Relaxed crystal structures

Li3BO3 (R3c), relaxed in r2SCAN:
{"group": "R3c", "cell": {"a": 7.857, "c": 6.571}, "sites": [["B", "6a", 0, 0, 0], ["O", "18b", 0.2025, 0.0845, -0.0031], ["Li", "18b", 0.4076, 0.017, 0.0742]]}

Li3BO3 (Cc), relaxed in r2SCAN:
{"group": "Cc", "cell": {"a": 8.829, "b": 4.795, "c": 6.29, "beta": 110.87}, "sites": [["B", "4a", 0, 0.0621, 0.25], ["O", "4a", -0.0013, 0.3479, 0.2229], ["O", "4a", 0.1448, 0.9172, 0.3281], ["O", "4a", 0.8566, 0.9149, 0.2001], ["Li", "4a", 0.2287, 0.5383, 0.3592], ["Li", "4a", 0.7736, 0.5195, 0.1324], ["Li", "4a", -0.0001, 0.6431, 0.4205]]}

Li3BO3 (P-1), relaxed in r2SCAN:
{"group": "P-1", "cell": {"a": 5.146, "b": 4.823, "c": 6.309, "alpha": 72.63, "beta": 99.34, "gamma": 120.03}, "sites": [["B", "2i", 0.1631, 0.2573, 0.7741], ["O", "2i", 0.1683, 0.5277, 0.8097], ["O", "2i", 0.9003, 0.0052, 0.7096], ["O", "2i", 0.4172, 0.2191, 0.8057], ["Li", "2i", 0.5574, 0.8981, 0.8648], ["Li", "2i", 0.8123, 0.5486, 0.8557], ["Li", "2i", 0.1947, 0.9223, 0.5961]]}

Li3BO3 (R3c), relaxed in r2SCAN:
{"group": "R3c", "cell": {"a": 7.881, "c": 6.375}, "sites": [["B", "6a", 0, 0, 0], ["O", "18b", 0.1989, 0.0661, -0.0044], ["Li", "18b", 0.4181, -0.0059, 0.0699]]}

Li3BO3 (P-1), relaxed in r2SCAN:
{"group": "P-1", "cell": {"a": 4.823, "b": 4.992, "c": 6.704, "alpha": 77.78, "beta": 116.1, "gamma": 116.78}, "sites": [["B", "2i", 0.868, 0.837, 0.7742], ["O", "2i", 0.8142, 0.0999, 0.7098], ["O", "2i", 0.6075, 0.5831, 0.8058], ["O", "2i", 0.1688, 0.8318, 0.8096], ["Li", "2i", 0.2053, 0.4427, 0.8647], ["Li", "2i", 0.3235, 0.8058, 0.5962], ["Li", "2i", 0.592, 0.1879, 0.8558]]}

Li8O(BO3)2 (P-1), relaxed in r2SCAN:
{"group": "P-1", "cell": {"a": 5.155, "b": 5.148, "c": 6.155, "alpha": 105.32, "beta": 110.08, "gamma": 93.43}, "sites": [["O", "1a", 0, 0, 0], ["B", "2i", 0.453, 0.4494, 0.7222], ["O", "2i", 0.251, 0.2164, 0.6165], ["O", "2i", 0.3836, 0.7083, 0.7926], ["O", "2i", 0.7288, 0.4335, 0.7528], ["Li", "2i", 0.2771, 0.1772, 0.2925], ["Li", "2i", 0.2863, 0.0868, 0.8982], ["Li", "2i", 0.8905, 0.3338, 0.054], ["Li", "2i", 0.1508, 0.7894, 0.482]]}

Li8O(BO3)2 (P-1), relaxed in r2SCAN:
{"group": "P-1", "cell": {"a": 5.038, "b": 5.12, "c": 6.391, "alpha": 73.98, "beta": 115.09, "gamma": 91.56}, "sites": [["O", "1a", 0, 0, 0], ["B", "2i", 0.7237, 0.458, 0.2819], ["O", "2i", 0.5918, 0.719, 0.2147], ["O", "2i", -0.0371, 0.411, 0.2385], ["O", "2i", 0.6062, 0.2363, 0.382], ["Li", "2i", 0.2233, 0.7211, 0.2749], ["Li", "2i", 0.7374, 0.0853, 0.1041], ["Li", "2i", 0.1939, 0.2912, 1.0808], ["Li", "2i", 0.2946, 0.1574, 0.5006]]}

Li5O(BO3) (P1), relaxed in r2SCAN:
{"group": "P1", "cell": {"a": 5.988, "b": 5.783, "c": 3.184, "alpha": 87.6, "beta": 82.15, "gamma": 55.79}, "sites": [["O", "1a", 0.801, 0, 0], ["O", "1a", 0.2399, -0.0781, -0.0188], ["O", "1a", 0.8252, 0.3767, 0.2056], ["O", "1a", 0.2641, 0.4301, 0.546], ["B", "1a", 0.9586, 0.1016, 0.051], ["Li", "1a", 0.3424, 0.1798, 0.0716], ["Li", "1a", 0.9183, 0.4999, 0.6576], ["Li", "1a", 0.4085, 0.6845, 0.4412], ["Li", "1a", 0.6295, 1.1991, 0.5294], ["Li", "1a", 0.1349, 0.6479, 0.0457]]}

Li8O(BO3)2 (C2/c), relaxed in r2SCAN:
{"group": "C2/c", "cell": {"a": 7.133, "b": 7.264, "c": 13.889, "beta": 127.06}, "sites": [["O", "4a", 0, 0, 0], ["B", "8f", 0.7302, 0.9836, 0.1409], ["O", "8f", 0.7581, 0.1552, 0.1089], ["O", "8f", 0.8076, 0.8261, 0.1179], ["O", "8f", 0.611, 0.9647, 0.1907], ["Li", "8f", 0.6057, 0.3722, 0.137], ["Li", "8f", 0.4658, 0.7188, 0.055], ["Li", "8f", 0.2807, 0.0836, 0.0402], ["Li", "4e", 0, 0.6517, 0.25], ["Li", "4e", 0, 0.2891, 0.25]]}

Li8O(BO3)2 (P-1), relaxed in r2SCAN:
{"group": "P-1", "cell": {"a": 5.18, "b": 11.526, "c": 3.147, "alpha": 91.21, "beta": 120.51, "gamma": 74.76}, "sites": [["O", "1a", 0, 0, 0], ["B", "2i", 0.4124, 0.2936, -0.0344], ["O", "2i", 0.3737, 0.1776, -0.0167], ["O", "2i", 0.693, 0.2983, 0.0295], ["O", "2i", 0.1669, 0.392, -0.1211], ["Li", "2i", 0.8444, -0.063, 0.3627], ["Li", "2i", 0.365, 0.8695, 0.2908], ["Li", "2i", -0.1123, 0.439, 0.1617], ["Li", "2i", 1.0553, 0.7268, 0.2529]]}
